Relaxed structures: BaMo on amorphous HfO2

The learned potential PET-MAD made the oxide and the electrode by melting and quenching. DFT then relaxed the atoms toward forces of 0.1 eV/Å.

A periodic stack of oxide and electrode (Ba16Hf42Mo15O84), relaxed in r2SCAN:
157
Lattice="10.5 0 0 0 10.5 0 0 0 26.4888" pbc="T T T"
Hf 4.981 10.425 0.245
O 8.348 2.507 0.328
Hf 4.057 5.528 0.284
Hf 7.287 6.657 0.504
O 6.95 9.534 0.729
O 0.849 1.956 0.907
O 3.037 3.896 0.904
O 0.419 7.306 1.173
O 5.813 5.325 1.324
O 0.234 4.386 1.431
O 9.142 0.399 1.611
O 4.504 9.18 1.743
O 1.769 9.859 1.755
O 3.5 6.591 1.913
O 5.645 1.005 1.968
O 8.661 6.33 2.061
Hf 10.37 9.212 2.067
Hf 1.791 3.135 2.223
O 6.388 7.434 2.578
Hf 0.209 5.956 2.664
Hf 6.504 9.523 2.784
O 8.582 8.743 2.954
Hf 5.048 5.945 3.149
Hf 3.039 8.698 3.058
Hf 8.98 1.646 3.162
O 2.747 1.73 3.358
O 5.023 3.768 3.509
O 1.032 7.772 3.509
Hf 4.709 1.703 3.558
O 1.807 4.78 3.587
O 0.193 2.675 3.722
O 10.252 0.034 3.811
O 7.84 3.215 3.937
O 7.556 0.486 3.951
Hf 8.061 7.048 3.963
O 4.845 10.143 4.099
O 9.545 5.58 4.322
O 4.051 7.375 4.358
O 6.55 5.794 4.628
O 2.201 9.739 4.67
O 6.997 8.707 4.878
Hf 1.179 1.024 5.072
Hf 6.264 3.82 5.216
Hf 9.427 3.728 5.296
Hf 8.758 9.985 5.377
O 5.489 1.895 5.482
Hf 2.212 4.503 5.543
O 9.44 8.007 5.489
O 9.499 1.663 5.595
Hf 1.012 8.305 5.667
O 2.275 2.497 5.935
O 4.29 4.774 5.885
O 2.004 6.505 5.88
Hf 5.691 9.971 5.989
Hf 4.094 6.812 6.449
O 0.231 10.142 6.399
O 7.854 4.02 6.5
O 0.387 4.332 6.489
O 7.448 10.47 6.857
O 5.337 8.274 7.013
Ba 8.658 6.438 7.723
Ba 4.063 2.074 7.841
Mo 1.95 7.234 8.213
Mo 3.508 9.179 8.259
Ba 8.808 1.844 8.44
Mo 1.155 9.947 8.374
Ba 1.349 3.857 8.935
Ba 6.605 9.723 9.651
Mo 9.875 8.807 10.254
Mo 1.777 8.017 10.482
Mo 3.239 10.063 10.45
Mo 0.969 0.596 10.617
Mo 0.117 6.112 10.749
Ba 4.615 6.304 10.751
Mo 8.333 4.737 11.026
Mo 9.2 0.345 11.605
Mo 10.436 3.15 11.625
Mo 8.796 7.208 11.9
Mo 8.161 2.585 12.072
Ba 3.818 2.176 12.383
Mo 1.462 4.989 12.652
Mo 9.897 5.264 13.348
Ba 1.049 8.593 13.565
Ba 7.017 9.721 13.854
Ba 6.84 4.993 14.383
Ba 0.027 1.907 14.626
Ba 1.193 5.408 17.381
Ba 8.374 8.152 18.246
Ba 9.098 2.35 18.445
Ba 5.854 4.563 18.934
Ba 2.765 10.354 18.853
O 5.163 1.402 19.543
O 8.329 0.088 19.701
O 0.141 4.329 19.733
O 6.143 8.678 19.708
O 7.663 6.449 20.089
O 7.969 3.73 20.292
O 4.921 6.294 20.446
Hf 6.422 10.492 20.367
Hf 1.329 2.944 20.555
O 3.261 3.791 20.61
Hf 9.171 5.346 20.836
Hf 10.02 10.409 20.842
O 2.595 1.367 21.172
O 1.457 9.621 21.222
O 10.068 1.908 21.324
Hf 4.479 2.156 21.287
Hf 6.361 7.429 21.32
O 9.613 8.445 21.427
O 5.54 3.893 21.7
O 4.653 10.363 21.72
O 6.55 1.506 21.772
Hf 4.026 5.344 21.953
Hf 0.987 7.746 22.033
O 2.187 6.077 22.171
O 6.97 9.401 22.203
Hf 7.391 3.375 22.266
O 1.149 3.294 22.547
O 10.283 5.848 22.554
Hf 2.852 10.401 22.609
O 7.823 6.966 22.741
O 9.663 0.042 22.878
O 4.958 6.931 22.955
O 2.713 8.47 23.05
Hf 8.693 8.695 23.422
O 4.355 1.662 23.462
Hf 10.461 1.834 23.451
Hf 6.216 0.415 23.584
O 3.385 4.293 23.645
Hf 1.361 4.888 23.737
O 7.514 2.066 23.921
O 6.981 4.548 23.872
O 0.14 8.095 23.87
O 1.748 0.838 24.072
Hf 8.716 5.623 24.096
O 9.582 3.598 24.22
Hf 4.037 7.831 24.544
O 7.731 9.969 24.607
O 4.889 9.668 24.704
Hf 3.444 2.72 24.989
O 1.498 3.3 25.16
O 0.125 5.651 25.246
O 2.667 6.388 25.315
O 8.364 7.364 25.282
O 10.067 1.263 25.4
Hf 6.909 3.312 25.5
O 4.979 3.771 25.726
Hf 0.83 7.589 25.747
O 2.382 8.949 25.694
O 6.26 1.232 25.787
O 5.338 6.997 25.904
O 8.028 4.959 26.134
Hf 1.401 0.272 26.206
Hf 10.184 3.377 26.249
Hf 8.267 0.465 26.291
O 3.36 1.093 26.31
O 10.309 9.41 26.419

A periodic stack of oxide and electrode (Ba16Hf42Mo15O84), relaxed in r2SCAN:
157
Lattice="10.5 0 0 0 10.5 0 0 0 27.0983" pbc="T T T"
O 9.238 7.672 0.184
Hf 7.347 10.387 0.234
O 6.994 1.856 0.597
O 0.904 5.564 0.835
Hf 2.335 7.136 0.805
O 3.587 9.062 1.075
O 9.078 10.03 1.227
O 2.205 0.978 1.362
O 9.65 2.874 1.439
O 4.309 2.797 1.608
Hf 5.242 8.03 1.594
Hf 0.256 1.019 1.735
O 6.752 6.647 1.681
O 3.882 6.318 1.906
O 6.048 10.033 1.911
Hf 4.168 0.729 2.078
O 6.406 4.096 2.181
O 1.225 8.034 2.213
Hf 7.797 2.668 2.304
Hf 9.698 8.206 2.337
O 9.276 6.154 2.434
Hf 0.072 4.533 2.511
Hf 4.205 4.396 2.839
O 2.108 4.328 2.955
O 0.134 10.161 3.233
Hf 7.317 5.643 3.312
O 8.186 1.127 3.491
O 0.457 2.229 3.512
O 3.037 0.03 3.624
O 8.561 4.029 3.629
O 8.153 8.567 3.594
O 5.382 1.185 3.706
O 5.383 8.275 3.692
Hf 6.755 10.073 4.033
O 5.52 5.13 4.268
Hf 1.675 9.164 4.367
O 3.809 3.183 4.498
O 0.058 7.686 4.521
O 0.244 4.865 4.59
Hf 1.769 3.294 4.844
O 2.698 7.403 4.812
Hf 9.824 0.944 4.89
O 7.95 6.328 5.118
Hf 4.002 1.002 5.365
Hf 4.546 8.134 5.53
O 8.239 10.242 5.619
Hf 8.918 8.186 5.719
O 5.53 10.037 5.672
Hf 8.97 4.558 5.839
Hf 1.192 6.32 5.803
O 0.342 9.928 5.765
O 2.115 1.654 5.91
O 9.959 2.618 5.997
O 3.099 9.575 5.994
Hf 5.325 4.122 6.143
O 7.21 3.519 6.202
O 2.172 4.606 6.354
O 4.769 6.331 6.486
O 4.87 2.207 6.717
Mo 6.808 6.607 7.051
O 1.301 7.134 7.603
Ba 6.905 0.713 7.724
Mo 9.73 6.78 8.102
Ba 1.523 9.694 8.065
Ba 0.775 3.206 8.227
Mo 7.548 4.775 8.195
Ba 3.563 6.281 8.821
Mo 7.186 7.682 9.327
Mo 9.034 5.574 10.165
Mo 9.339 8.617 10.244
Mo 5.09 9.047 10.412
Mo 6.557 5.557 10.468
Ba 4.66 2.586 11.078
Mo 7.307 9.816 11.289
Ba 8.923 2.596 11.598
Mo 5.795 7.4 12.026
Mo 8.468 7.232 12.076
Ba 1.264 6.228 12.202
Ba 1.486 10.222 12.319
Mo 4.96 10.075 12.748
Mo 6.819 0.905 13.233
Mo 8.962 9.398 13.2
Mo 6.812 8.793 14.05
Ba 6.771 4.876 14.081
Ba 3.958 7.713 15.416
Ba 8.983 1.15 15.781
Ba 4.391 1.331 15.772
Ba 9.507 7.407 15.873
Ba 1.171 4.665 19.07
Ba 5.969 6.251 19.242
Ba 1.977 8.811 19.943
O 1.669 2.436 20.318
O 6.765 10.091 20.366
Hf 3.562 1.824 20.536
O 8.833 2.535 20.486
O 5.523 2.402 20.666
O 1.881 6.239 21.017
O 4.424 7.824 20.956
O 3.696 10.47 20.975
O 0.322 0.03 21.064
Hf 7.256 1.382 21.123
O 4.602 4.934 21.094
Hf 0.083 1.977 21.429
O 10.426 4.427 21.437
Hf 8.466 4.51 21.404
O 7.298 6.193 21.381
Hf 5.372 9.503 21.59
O 9.553 7.627 21.998
Hf 3.556 6.364 22.12
O 3.531 2.431 22.512
O 7.255 3.199 22.465
Hf 5.182 3.664 22.461
O 8.779 0.699 22.558
Hf 0.562 6.19 22.629
O 1.505 8.392 22.628
O 6.1 0.681 22.692
Hf 10.196 9.442 22.668
Hf 7.83 7.197 23.109
O 6.207 8.502 23.139
O 0.739 2.12 23.286
O 8.75 5.345 23.378
O 3.594 4.706 23.5
O 5.981 5.015 23.815
O 1.027 4.713 23.981
O 4.149 7.187 23.988
O 8.781 8.813 24.138
Hf 7.438 1.001 24.232
Hf 2.372 3.159 24.175
O 0.567 10.025 24.417
Hf 2.211 7.911 24.519
O 8.816 2.557 24.675
O 0.223 7.113 24.742
Hf 7.62 4.185 24.755
O 6.248 2.508 24.949
O 7.056 6.955 25.055
O 2.306 1.396 25.217
Hf 0.052 1.55 25.196
Hf 5.494 8.514 25.167
O 3.646 9.359 25.157
Hf 4.517 5.505 25.292
O 6.362 10.319 25.438
O 8.782 0.291 25.775
O 3.77 3.672 25.813
O 0.769 3.264 25.946
Hf 0.469 5.252 25.892
O 2.445 6.181 25.915
Hf 9.99 8.99 25.862
O 8.89 5.117 26.157
O 6.255 4.7 26.415
O 1.514 8.561 26.503
O 4.786 7.079 26.602
Hf 2.605 10.492 26.571
O 0.491 0.355 26.844
Hf 5.245 2.726 26.811
Hf 7.567 6.508 26.929
O 4.459 0.878 27.051
O 6.638 8.501 27.09

A periodic stack of oxide and electrode (Ba16Hf42Mo15O84), relaxed in r2SCAN:
157
Lattice="10.5 0 0 0 10.5 0 0 0 26.6092" pbc="T T T"
O 6.548 0.858 0.031
Hf 0.736 4.622 0.104
O 1.41 1.391 0.176
Hf 6.107 9.374 0.644
O 10.252 6.304 0.71
O 2.28 6.471 0.82
O 4.682 5.354 0.93
O 9.62 8.793 0.857
O 7.644 5.327 1.118
O 2.389 4.069 1.229
O 8.234 2.252 1.305
O 4.799 7.861 1.306
Hf 1.003 8.038 1.369
O 4.471 10.44 1.387
O 7.351 7.813 1.5
Hf 10.399 1.618 1.553
O 4.573 2.591 1.646
O 10.267 3.66 1.601
O 2.06 9.776 1.68
Hf 6.202 1.512 2.129
Hf 6.03 6.287 2.073
O 7.003 10.148 2.334
Hf 8.403 4.062 2.516
Hf 2.993 5.655 2.7
Hf 8.734 9.048 2.749
O 1.418 1.792 2.771
O 9.752 0.289 3.014
O 2.488 7.752 3.136
O 10.466 8.002 3.124
Hf 3.626 9.497 3.094
O 7.086 2.72 3.468
O 9.418 5.404 3.616
O 4.662 6.349 3.605
O 4.875 0.874 3.652
Hf 3.231 2.159 3.662
O 6.908 5.267 3.67
O 3.811 4.051 3.811
O 9.622 2.752 4.076
O 1.545 5.577 4.087
O 2.512 0.139 4.306
O 8.011 8.153 4.376
Hf 0.52 0.9 4.625
O 4.758 9.053 4.842
Hf 1.075 7.643 4.85
O 1.626 2.733 5.017
Hf 0.18 4.355 4.98
Hf 8.165 6.269 4.999
Hf 5.131 4.827 5.207
Hf 8.003 2.516 5.415
O 0.375 9.481 5.384
O 7.033 0.753 5.662
O 3.901 2.007 5.745
Hf 5.126 0.38 5.774
O 10.086 6.696 5.833
O 8.743 4.455 5.929
O 6.322 3.487 5.971
O 6.185 6.463 6.005
O 2.68 7.643 6.192
Hf 4.72 7.869 6.472
O 3.857 4.646 6.764
Ba 8.521 9.487 6.797
Hf 2.526 3.003 6.911
O 0.939 4.347 6.862
Mo 10.294 2.057 7.624
Ba 1.731 9.75 7.742
Ba 9.378 4.813 8.366
Ba 5.822 3.102 8.467
Ba 2.254 6.067 8.512
Mo 5.485 9.782 8.652
Mo 9.115 1.298 9.363
Mo 1.443 2.101 9.634
Mo 3.839 0.887 9.892
Mo 4.028 8.454 9.909
Mo 6.864 0.691 10.627
Mo 3.17 3.544 10.816
Ba 5.97 6.008 10.867
Mo 2.13 9.997 11.053
Ba 9.018 8.649 11.3
Mo 0.101 0.997 11.442
Mo 5.376 9.624 11.605
Mo 4.96 2.106 11.729
Ba 9.464 3.819 12.031
Mo 2.045 2.248 12.446
Mo 3.519 0.316 12.875
Ba 2.651 6.893 12.9
Ba 6.692 1.479 14.396
Ba 0.276 0.038 14.84
Ba 6.801 8.27 14.987
Mo 8.721 9.266 16.436
Ba 2.391 8.512 17.942
Ba 2.731 3.866 18.042
Ba 9.187 7.303 18.019
Ba 8.143 0.588 18.916
O 4.294 4.654 19.912
O 0.829 7.65 19.897
O 3.831 8.223 19.984
O 1.258 3.757 20.105
O 9.311 5.465 20.243
O 6.507 6.736 20.2
O 0.826 0.408 20.334
O 8.915 9.054 20.511
O 6.096 9.969 20.585
O 6.737 3.314 20.731
Hf 0.794 5.731 20.779
Hf 4.403 6.49 20.877
Hf 7.546 5.245 21.09
Hf 0.667 2.171 21.202
Hf 0.369 9.129 21.18
O 3.754 1.372 21.25
O 9.22 2.061 21.286
Hf 7.21 8.438 21.27
Hf 4.185 9.793 21.298
Hf 4.717 3.279 21.364
O 2.669 5.956 21.77
O 5.194 8 22.237
O 2.28 9.229 22.182
O 5.507 5.172 22.312
Hf 7.585 2.359 22.427
O 8.015 6.758 22.389
O 0.338 7.376 22.512
O 0.405 4.752 22.569
O 3.354 3.508 22.862
O 1.34 1.934 23.047
O 5.631 2.29 22.954
O 7.938 4.225 23.007
O 7.399 9.368 23.103
O 10.334 9.89 23.196
O 4.596 10.296 23.266
Hf 3.525 1.519 23.563
Hf 9.637 6.104 23.621
Hf 2.321 5.12 23.694
Hf 1.463 8.658 24.007
O 8.109 1.322 24.062
Hf 5.7 8.772 24.073
O 2.843 7.12 24.235
Hf 6.275 5.108 24.297
Hf 8.849 9.805 24.529
O 2.14 0.143 24.57
O 0.703 5.686 24.904
O 5.615 6.914 24.943
O 9.74 7.936 24.854
Hf 0.621 1.844 24.966
O 8.087 5.883 25.02
O 4.006 5.022 25.093
O 1.934 3.485 25.275
O 3.925 1.709 25.55
O 6.375 3.57 25.558
O 7.289 8.863 25.63
O 9.801 3.238 25.651
O 4.508 9.123 25.719
O 9.607 0.65 25.922
Hf 7.846 2.226 25.907
Hf 3.813 7.003 26.111
O 1.925 8.636 26.073
Hf 2.927 10.451 26.538
Hf 3.881 3.516 26.591
Hf 8.608 7.089 26.6

A periodic stack of oxide and electrode (Ba16Hf42Mo15O84), relaxed in r2SCAN:
157
Lattice="10.5 0 0 0 10.5 0 0 0 27.345" pbc="T T T"
O 4.74 0.295 0.044
Hf 5.465 4.343 0.126
O 9.392 0.559 0.166
Hf 3.315 1.848 0.235
O 9.126 8.517 0.228
O 6.88 2.956 0.325
Hf 3.205 7.341 0.403
Hf 7.426 7.224 0.649
O 1.383 1.295 0.797
O 7.182 10.287 1.119
O 4.067 5.697 1.189
O 9.143 6.111 1.174
O 9.292 3.042 1.396
O 4.374 3.179 1.421
O 1.452 6.639 1.369
O 5.391 7.874 1.385
O 3.045 9.112 1.372
O 6.665 5.48 1.683
Hf 5.111 9.922 1.779
Hf 7.524 1.827 1.851
O 0.584 9.58 1.904
Hf 9.108 9.583 2.11
O 3.556 1.053 2.198
Hf 8.529 4.652 2.454
O 7.756 8.088 2.525
O 1.893 3.726 2.611
Hf 5.125 6.148 2.891
Hf 2.213 10.222 3.001
O 6.046 0.786 3.061
O 8.911 0.837 3.112
Hf 1.578 5.69 3.137
O 7.316 3.228 3.243
Hf 3.615 2.901 3.34
O 3.23 6.764 3.537
O 10.103 4.395 3.726
O 4.208 9.647 3.69
O 5.018 4.394 3.817
O 2.023 1.461 4.132
O 7.928 5.805 4.147
O 9.426 9.081 4.156
O 5.651 7.471 4.374
O 0.41 6.614 4.484
Hf 7.674 7.827 4.524
Hf 0.822 3.067 4.607
O 2.479 4.296 4.844
O 1.91 9.079 4.774
Hf 5.549 0.326 5.038
Hf 3.797 8.102 5.114
Hf 8.866 0.442 5.161
O 4.572 2.132 5.175
Hf 6.354 3.471 5.251
O 7.169 1.521 5.441
O 7.156 9.546 5.483
O 10.238 1.784 5.656
Hf 9.301 5.388 5.697
Hf 0.269 8.234 5.757
O 8.19 3.817 6.049
O 8.876 7.343 6.134
O 0.414 4.337 6.268
O 4.38 9.62 6.29
O 3.817 6.666 6.483
O 9.949 9.865 6.633
Hf 2.241 5.27 6.709
Ba 2.169 0.569 6.943
O 1.171 7.105 7.139
Mo 4.447 3.126 7.431
Mo 5.199 5.33 7.511
Mo 7.271 4.207 7.938
Ba 7.915 9.033 8.211
Ba 10.04 2.854 8.315
Ba 4.133 8.203 8.938
Mo 6.235 2.124 9.155
Mo 2.723 3.888 9.169
Mo 7.417 5.918 9.726
Ba 0.532 6.506 9.762
Mo 3.845 1.606 9.899
Mo 5.026 4.5 10.036
Mo 5.717 0.267 10.722
Mo 7.291 3.756 10.935
Ba 0.685 1.541 11.63
Mo 2.774 3.783 11.702
Mo 6.283 6.7 11.696
Mo 4.981 2.264 11.922
Mo 3.751 5.91 11.899
Ba 8.314 9.36 12.293
Mo 5.678 4.663 12.845
Ba 3.652 9.394 12.986
Ba 9.514 5.245 13.086
Ba 6.736 2.083 14.848
Ba 2.798 3.908 14.927
Ba 6.181 6.881 15.318
Ba 10.213 3.695 19.189
Ba 2.666 9.553 19.164
Ba 5.751 4.295 19.262
Ba 7.179 9.871 19.4
O 8.994 1.45 19.952
O 5.96 1.777 20.451
O 0.411 9.071 20.589
O 3.844 3.796 20.913
O 7.927 4.029 20.97
Hf 10.454 0.52 21.104
O 0.546 5.38 21.164
O 3.268 7.33 21.343
O 3.961 10.398 21.262
Hf 7.694 2.089 21.476
O 6.251 8.74 21.491
O 5.777 5.697 21.614
Hf 0.2 7.336 21.612
Hf 4.31 1.954 21.723
O 8.72 7.295 21.857
O 8.507 10.395 21.902
Hf 3.875 5.399 22.163
Hf 4.375 8.737 22.287
O 9.802 2.373 22.353
Hf 7.59 5.471 22.412
Hf 0.61 4.005 22.725
Hf 7.607 8.813 22.957
O 0.476 0.203 23.051
O 0.755 7.754 23.381
O 7.502 1.755 23.459
O 9.447 4.884 23.455
O 2.109 5.385 23.53
O 4.241 3.899 23.59
O 4.201 6.925 23.706
O 7.184 6.949 23.83
O 4.187 1.174 23.884
O 3.011 9.355 23.87
Hf 9.377 1.188 24.047
O 5.725 9.057 23.985
Hf 2.05 0.845 24.088
O 1.635 2.881 24.09
O 6.955 4.335 24.076
Hf 5.83 2.587 24.268
Hf 2.29 7.458 24.552
O 8.572 9.861 24.589
Hf 2.924 4.267 25.235
Hf 5.686 7 25.18
Hf 8.633 4.848 25.349
O 9.144 2.714 25.447
Hf 4.61 10.163 25.39
O 0.383 0.865 25.515
O 9.368 6.677 25.546
O 6.379 0.745 25.559
O 4.561 5.46 25.928
O 2.709 0.37 26.028
O 4.047 8.163 26.029
O 4.47 2.952 26.105
O 2.071 6.051 26.106
O 1.335 8.319 26.399
O 6.698 8.402 26.412
Hf 7.775 10.105 26.446
O 6.991 5.751 26.492
O 1.967 3.218 26.704
O 10.22 4.609 26.689
Hf 10.459 2.629 27.09
Hf 0.077 6.611 27.059
Hf 0.827 10.149 27.148

A periodic stack of oxide and electrode (Ba16Hf42Mo15O84), relaxed in r2SCAN:
157
Lattice="10.5 0 0 0 10.5 0 0 0 25.5115" pbc="T T T"
Hf 6.039 4.491 0.244
Hf 8.346 1.094 0.348
Hf 1.427 1.445 0.426
O 7.488 3.018 0.434
O 7.941 5.591 0.439
Hf 0.347 8.603 0.461
O 9.976 2.238 1.063
O 9.527 10.086 1.142
O 1.656 10.092 1.183
O 1.886 7.604 1.362
O 2.123 5.015 1.54
O 4.284 10.285 1.708
O 7.153 0.245 1.8
O 9.959 4.803 1.786
O 7.323 7.739 1.916
O 9.896 7.569 2.069
O 6.216 4.975 2.229
O 1.73 2.167 2.353
O 4.954 2.28 2.569
Hf 8.231 5.865 2.607
Hf 2.848 8.958 2.588
Hf 0.988 6.155 2.721
Hf 8.51 9.204 2.666
Hf 10.361 3.137 2.963
Hf 5.603 0.253 3.321
O 8.303 3.842 3.448
Hf 6.207 3.499 3.624
O 4.675 8.78 3.602
Hf 3.178 2.481 3.791
O 2.297 7.231 3.832
O 1.305 4.264 3.97
O 9.729 1.654 4.137
O 9.751 5.991 4.092
O 1.849 9.741 4.089
O 7.096 9.408 4.247
O 9.701 9.308 4.287
O 6.816 1.645 4.388
O 7.223 6.578 4.437
O 4.094 0.88 4.521
O 4.456 3.835 4.643
Hf 0.497 0.326 5.128
Hf 5.601 7.923 5.223
O 1.749 1.975 5.355
O 6.948 4.04 5.611
Hf 8.282 2.29 5.659
Hf 8.559 5.573 5.683
Hf 2.064 8.046 5.684
Hf 8.447 9.079 5.919
O 9.713 3.807 5.999
Hf 1.436 4.243 6.114
O 3.844 8.541 6.202
O 9.175 0.427 6.351
O 1.503 6.217 6.362
O 5.196 6.319 6.364
Hf 5.09 4.422 6.642
O 9.075 7.307 6.553
O 1.096 9.555 6.605
O 6.582 8.881 6.701
O 3.159 3.794 6.983
Ba 3.587 0.767 7.062
O 7.612 2.151 7.544
Ba 10.074 2.699 8.737
Mo 6.51 3.302 8.784
Ba 0.149 6.675 8.78
Ba 5.389 7.209 8.867
Ba 7.33 0.056 9.082
Mo 3.363 3.808 9.206
Mo 7.708 5.163 10.216
Mo 4.834 2.325 10.359
Ba 2.301 9.956 10.519
Mo 1.97 2.848 11.141
Mo 5.254 4.559 11.226
Mo 2.48 5.199 11.25
Mo 7.612 3.004 11.264
Mo 9.877 1.809 11.777
Mo 10.136 4.505 11.857
Ba 9.061 8.476 12.086
Mo 7.918 5.543 12.716
Mo 3.655 3.745 12.909
Ba 5.844 0.729 13.359
Mo 6.666 3.667 13.496
Ba 5.16 7.021 13.467
Mo 1.193 3.559 13.68
Mo 9.252 2.937 13.755
Ba 1.543 0.524 14.021
Ba 1.331 6.641 13.965
Ba 8.836 5.459 16.146
Ba 4.956 3.36 16.887
Ba 7.092 9.565 17.069
Ba 0.076 1.954 17.369
O 7.009 4.878 18.036
Ba 2.686 6.957 18.058
O 8.448 7.764 18.409
O 1.225 9.236 18.498
O 5.257 7.502 18.737
O 9.341 10.4 18.663
O 9.693 3.834 18.947
Hf 6.951 6.622 19.119
O 0.371 6.709 19.15
O 7.006 2.029 19.276
O 4.175 2.545 19.316
O 1.614 1.768 19.388
Hf 10.043 8.516 19.458
O 6.495 10.058 19.498
Hf 7.769 3.863 19.602
Hf 1.966 10.409 19.893
Hf 8.206 0.505 20.142
O 2.288 4.878 20.113
O 3.899 10.015 20.115
Hf 5.266 1.095 20.189
Hf 0.092 5.095 20.299
Hf 2.691 2.938 20.731
O 8.635 5.694 20.664
Hf 4.772 8.072 20.652
O 8.666 9.206 21.083
O 0.8 9.274 21.11
O 0.67 3.462 21.515
O 7.278 3.559 21.547
O 9.161 1.525 21.697
O 6.735 0.715 21.759
O 4.332 1.974 21.809
Hf 2.769 6.073 21.832
O 1.847 1.02 21.917
Hf 6.884 5.604 21.991
O 0.699 6.287 21.976
O 4.936 6.385 22.174
O 3.076 8.171 22.186
O 5.492 8.944 22.419
O 3.084 4.094 22.595
Hf 7.398 9.333 22.658
Hf 0.224 2.055 22.818
Hf 1.793 9.596 22.946
Hf 7.368 2.198 23.023
O 7.724 7.317 23.088
Hf 9.836 6.727 23.436
O 8.834 4.978 23.492
Hf 4.281 2.845 23.666
O 6.083 3.868 23.656
Hf 4.481 7.717 23.8
O 2.942 6.417 24.036
O 0.77 8.287 23.967
O 8.012 0.132 24.096
O 9.089 2.425 24.123
O 0.702 0.497 24.233
O 5.761 1.435 24.285
O 3.384 9.435 24.358
O 1.019 3.261 24.667
O 3.233 1.558 24.985
O 0.269 5.791 24.965
O 5.632 6.356 24.959
O 9.1 7.996 24.992
O 5.907 8.944 24.959
Hf 2.194 4.946 25.144
Hf 4.675 0.082 25.318
Hf 9.415 4.162 25.298
O 4.087 4.054 25.358
Hf 7.254 7.496 25.456

A periodic stack of oxide and electrode (Ba16Hf42Mo15O84), relaxed in r2SCAN:
157
Lattice="10.5 0 0 0 10.5 0 0 0 27.1526" pbc="T T T"
O 6.993 1.111 0.042
Hf 2.667 2.171 0.174
O 3.964 3.78 0.229
O 1.47 6.195 0.373
Hf 5.378 10.464 0.5
Hf 5.765 7.092 0.589
Hf 6.326 2.959 0.651
O 4.217 8.756 0.838
O 1.382 8.731 0.934
O 6.869 8.931 0.9
O 8.238 3.822 1.028
O 3.904 6.331 1.025
O 9.739 5.711 1.277
O 9.426 8.455 1.302
O 1.963 0.806 1.455
O 4.782 1.731 1.491
O 7.415 6.43 1.595
Hf 0.041 10.311 1.576
Hf 0.012 3.859 1.679
Hf 0.455 7.181 2.017
O 2.075 3.304 2.087
O 5.611 4.329 2.215
Hf 3.679 4.669 2.17
O 10.225 1.907 2.276
O 7.035 2.403 2.733
Hf 7.787 8.404 2.748
O 5.645 10.18 2.673
O 8.643 10.351 2.713
O 5.643 7.593 2.913
Hf 7.411 4.696 2.992
Hf 4.024 8.884 3.077
O 0.833 5.313 3.163
O 2.27 7.724 3.256
Hf 2.055 1.606 3.398
Hf 5.351 1.459 3.566
O 0.854 10.382 3.558
Hf 8.69 1.587 3.68
O 3.844 2.912 3.797
O 9.104 3.745 3.78
O 9.777 7.963 3.821
O 3.558 0.274 3.942
O 3.918 5.647 3.939
O 7.761 6.395 4.017
O 0.966 2.52 4.822
O 7.262 8.696 4.792
O 6.903 1.236 4.917
Hf 0.372 4.393 4.858
O 6.098 4.61 4.858
Hf 5.816 6.764 4.946
O 4.206 8.233 5.006
Hf 2.66 6.852 5.113
Hf 0.305 9.63 5.315
O 9.339 0.654 5.401
Hf 4.126 4.093 5.578
Hf 8.914 7.17 5.594
O 2.137 4.89 5.687
O 1.001 7.697 5.87
O 9.688 5.382 6.109
O 4.141 2.097 6.221
Hf 7.569 10.217 6.15
O 4.311 6.118 6.438
O 1.74 10.361 6.405
O 7.139 6.742 6.519
O 9.232 8.905 6.625
Hf 3.75 0.193 6.739
O 5.64 10.013 6.741
Ba 7.541 4.082 7.091
Ba 1.149 2.46 8.131
Mo 4.642 2.707 8.236
Ba 5.695 7.77 8.418
Mo 3.807 4.94 8.538
Ba 1.381 8.092 8.528
Mo 6.017 0.515 8.784
Mo 3.582 0.22 9.672
Mo 6.598 2.656 9.971
Ba 8.895 10.27 9.967
Mo 5.429 4.851 10.213
Mo 3.589 2.675 10.576
Mo 2.33 4.858 10.861
Mo 1.612 0.691 11.175
Mo 5.603 0.337 11.311
Ba 8.889 5.024 11.31
Ba 5.102 7.826 12.135
Mo 5.518 2.668 12.283
Mo 1.538 2.97 12.364
Mo 3.404 0.522 12.644
Mo 3.925 4.834 12.57
Ba 1.414 7.981 12.649
Ba 8.58 1.557 13.215
Mo 3.515 2.762 13.919
Ba 1.121 4.928 15.146
Ba 1.198 0.656 15.217
Ba 5.9 4.89 15.19
Ba 5.476 0.26 15.337
Ba 8.292 2.843 18.686
Ba 3.216 3.099 18.911
Ba 9.702 9.197 19.636
O 7.088 4.605 20.132
O 2.307 1.179 20.493
O 9.678 1.628 20.501
O 10.053 6.748 20.467
O 7.392 7.973 20.506
Hf 8.091 6.132 20.917
O 5.017 9.966 20.901
O 1.523 3.989 21.17
Hf 0.852 2.147 21.523
O 4.351 2.994 21.473
Hf 3.881 0.789 21.773
Hf 6.185 3.832 21.873
Hf 0.673 5.854 21.926
Hf 6.419 9.008 21.941
O 9.013 9.914 21.903
Hf 8.327 1.377 22.104
O 9.33 4.977 22.155
O 6.806 5.791 22.417
O 2.755 6.029 22.386
O 6.711 0.312 22.804
O 2.903 9.737 22.755
O 0.777 7.695 22.921
O 2.276 2.017 23.013
Hf 2.979 4.013 22.996
O 9.92 2.241 23.099
O 5.072 7.908 23.091
O 7.374 2.882 23.282
O 7.8 8.132 23.426
O 4.893 4.486 23.548
Hf 2.983 7.816 23.514
Hf 9.821 8.971 23.584
O 0.851 4.657 23.687
O 4.512 1.079 23.785
Hf 9.035 4.121 24.049
O 0.578 10.488 23.991
Hf 6.541 6.838 24.263
Hf 2.729 0.381 24.593
O 8.389 0.335 24.769
Hf 6.34 1.058 24.761
O 7.417 5.083 24.89
O 2.914 3.931 25.064
O 2.305 6.65 25.139
Hf 10.099 1.378 25.221
O 2.898 8.992 25.265
O 9.627 8.495 25.466
Hf 4.835 4.536 25.595
O 9.768 5.359 25.575
O 5.883 2.825 25.727
Hf 1.236 5.04 25.72
O 4.934 6.67 25.652
O 6.152 9.79 25.708
O 1.55 1.514 25.773
O 7.386 7.334 26.208
O 3.909 0.807 26.377
Hf 8.207 9.414 26.45
Hf 8.254 5.58 26.923
Hf 2.704 7.706 26.929
O 9.71 0.374 27.007
O 0.862 3.505 27.083
O 6.23 5.024 27.084
